Relaxed structures: P63/mmc C(0001) on P312 SrGeTeO6(11-22)

12 cells of C(0001) on 1 of SrGeTeO6(11-22), with [1-210] along [11-2-3]; the film is strained by +3.2% and +0.5% in the plane and +0.4% along its normal. The learned potential PET-MAD placed the film on the substrate, for up to three pairs of terminations. DFT then relaxed up to 6 Å on each side of the interface, with the rest of the substrate held and the rest of the film rigid, and the same atoms of each slab alone.

The slab of P312 SrGeTeO6(11-22) alone (10 Ge, 60 O, 10 Sr and 10 Te atoms), relaxed in r2SCAN+rVV10:
90
Lattice="7.4032 0 0 0 8.7767 0 0 0 32" pbc="T T F"
O 4.408 4.316 6.662
O 6.325 6.313 7.305
O 6.321 2.377 7.413
Sr 0.632 4.13 7.793
Ge 4.764 2.91 7.922
Te 4.669 5.773 7.883
O 2.878 2.709 8.058
O 2.758 6.025 8.06
O 2.386 8.747 8.353
O 5.087 4.357 9.094
Sr 6.616 0.054 9.184
O 4.623 7.197 9.198
O 4.685 1.592 9.298
Te 2.787 1.43 9.544
Ge 2.748 7.322 9.509
O 0.898 1.757 9.871
O 0.896 7.083 9.875
O 0.683 4.363 10.189
O 3.017 8.727 10.762
O 2.893 6.046 10.916
O 2.869 2.72 10.997
Ge 1.032 2.925 11.387
Te 1.021 5.855 11.369
Sr 4.68 4.371 11.507
O 6.597 2.761 11.792
O 6.557 6.04 11.821
O 6.367 8.755 12.021
O 1.404 4.375 12.559
O 1.166 1.677 12.813
O 1.15 7.113 12.83
Sr 3.002 0 13.23
Te 6.703 1.463 13.23
Ge 6.703 7.314 13.23
O 4.838 1.677 13.646
O 4.853 7.113 13.63
O 4.6 4.375 13.9
O 7.073 8.764 14.407
O 6.819 2.724 14.677
O 6.835 6.065 14.661
Ge 4.969 2.926 15.077
Sr 1.268 4.388 15.077
Te 4.969 5.851 15.077
O 3.119 2.724 15.477
O 3.104 6.065 15.494
O 2.865 8.764 15.748
O 5.339 4.375 16.254
O 5.1 1.677 16.508
O 5.085 7.113 16.524
Sr 6.937 0 16.924
Te 3.235 1.463 16.924
Ge 3.235 7.314 16.924
O 1.37 1.677 17.341
O 1.385 7.113 17.324
O 1.131 4.375 17.595
O 3.605 8.764 18.101
O 3.351 2.724 18.371
O 3.366 6.065 18.355
Ge 1.501 2.926 18.771
Sr 5.203 4.388 18.771
Te 1.501 5.851 18.771
O 7.054 2.724 19.172
O 7.039 6.065 19.188
O 6.8 8.764 19.442
O 1.843 4.372 19.974
O 1.642 1.654 20.183
O 1.607 7.14 20.208
Sr 3.527 8.757 20.485
Te 7.184 1.466 20.625
Ge 7.173 7.313 20.612
O 5.338 7.103 21.002
O 5.319 1.66 21.072
O 5.188 4.343 21.236
O 0.122 8.755 21.803
O 7.308 2.686 22.122
O 7.3 6.143 22.131
Te 5.416 5.816 22.447
Ge 5.457 2.935 22.48
O 3.525 5.987 22.68
O 3.585 2.791 22.782
Sr 1.6 4.435 22.799
O 3.119 8.757 22.889
O 5.808 4.364 23.637
O 5.445 1.641 23.936
O 5.326 7.093 23.927
Te 3.543 1.382 24.098
Ge 3.436 7.304 24.054
Sr 0.138 8.507 24.205
O 1.884 6.771 24.564
O 1.904 1.94 24.684
O 3.8 8.716 25.31

The strained slab of P63/mmc C(0001) alone (96 C atoms), relaxed in r2SCAN+rVV10:
96
Lattice="7.4032 0 0 0 8.7767 0 0 0 24" pbc="T T F"
C 0.029 1.112 6.978
C 2.493 1.115 6.978
C 4.967 1.118 6.979
C 3.729 1.849 6.979
C 1.26 1.853 6.979
C 6.201 1.853 6.978
C 1.264 3.309 6.978
C 3.733 3.307 6.978
C 6.199 3.309 6.979
C 0.03 4.047 6.978
C 2.499 4.045 6.978
C 4.965 4.048 6.978
C 0.029 5.504 6.979
C 2.496 5.502 6.978
C 4.965 5.504 6.978
C 1.263 6.242 6.978
C 3.73 6.239 6.978
C 6.199 6.242 6.979
C 1.267 7.698 6.978
C 3.732 7.696 6.979
C 6.196 7.699 6.978
C 0.03 8.432 6.978
C 2.5 8.436 6.978
C 4.963 8.438 6.978
C 1.272 0.403 10.383
C 3.741 0.404 10.383
C 6.207 0.4 10.383
C 0.037 1.139 10.383
C 2.506 1.139 10.383
C 4.975 1.14 10.383
C 0.038 2.596 10.383
C 2.504 2.596 10.383
C 4.97 2.597 10.383
C 1.27 3.335 10.383
C 3.737 3.335 10.383
C 6.206 3.331 10.383
C 1.267 4.792 10.383
C 3.736 4.792 10.383
C 6.203 4.788 10.383
C 0.032 5.528 10.383
C 2.501 5.527 10.383
C 4.97 5.528 10.383
C 0.037 6.984 10.383
C 2.504 6.984 10.383
C 4.97 6.985 10.383
C 1.271 7.723 10.383
C 3.737 7.723 10.383
C 6.206 7.72 10.383
C 1.278 1.86 13.75
C 3.746 1.86 13.75
C 6.214 1.86 13.75
C 0.045 4.054 13.75
C 2.512 4.054 13.75
C 4.98 4.054 13.75
C 1.278 6.248 13.75
C 3.746 6.248 13.75
C 6.214 6.248 13.75
C 0.045 8.442 13.75
C 2.512 8.442 13.75
C 4.98 8.442 13.75
C 0.045 1.126 13.75
C 2.513 1.126 13.75
C 4.981 1.126 13.75
C 1.279 3.32 13.75
C 3.747 3.32 13.75
C 6.214 3.32 13.75
C 0.045 5.514 13.75
C 2.513 5.514 13.75
C 4.981 5.514 13.75
C 1.279 7.708 13.75
C 3.747 7.708 13.75
C 6.214 7.708 13.75
C 1.257 0.364 17.285
C 3.724 0.364 17.285
C 6.192 0.364 17.285
C 0.023 1.099 17.285
C 2.491 1.099 17.285
C 4.958 1.099 17.285
C 0.023 2.558 17.285
C 2.491 2.558 17.285
C 4.958 2.558 17.285
C 1.257 3.293 17.285
C 3.724 3.293 17.285
C 6.192 3.293 17.285
C 1.257 4.752 17.285
C 3.724 4.752 17.285
C 6.192 4.752 17.285
C 0.023 5.487 17.285
C 2.491 5.487 17.285
C 4.958 5.487 17.285
C 0.023 6.947 17.285
C 2.491 6.947 17.285
C 4.958 6.947 17.285
C 1.257 7.681 17.285
C 3.724 7.681 17.285
C 6.192 7.681 17.285
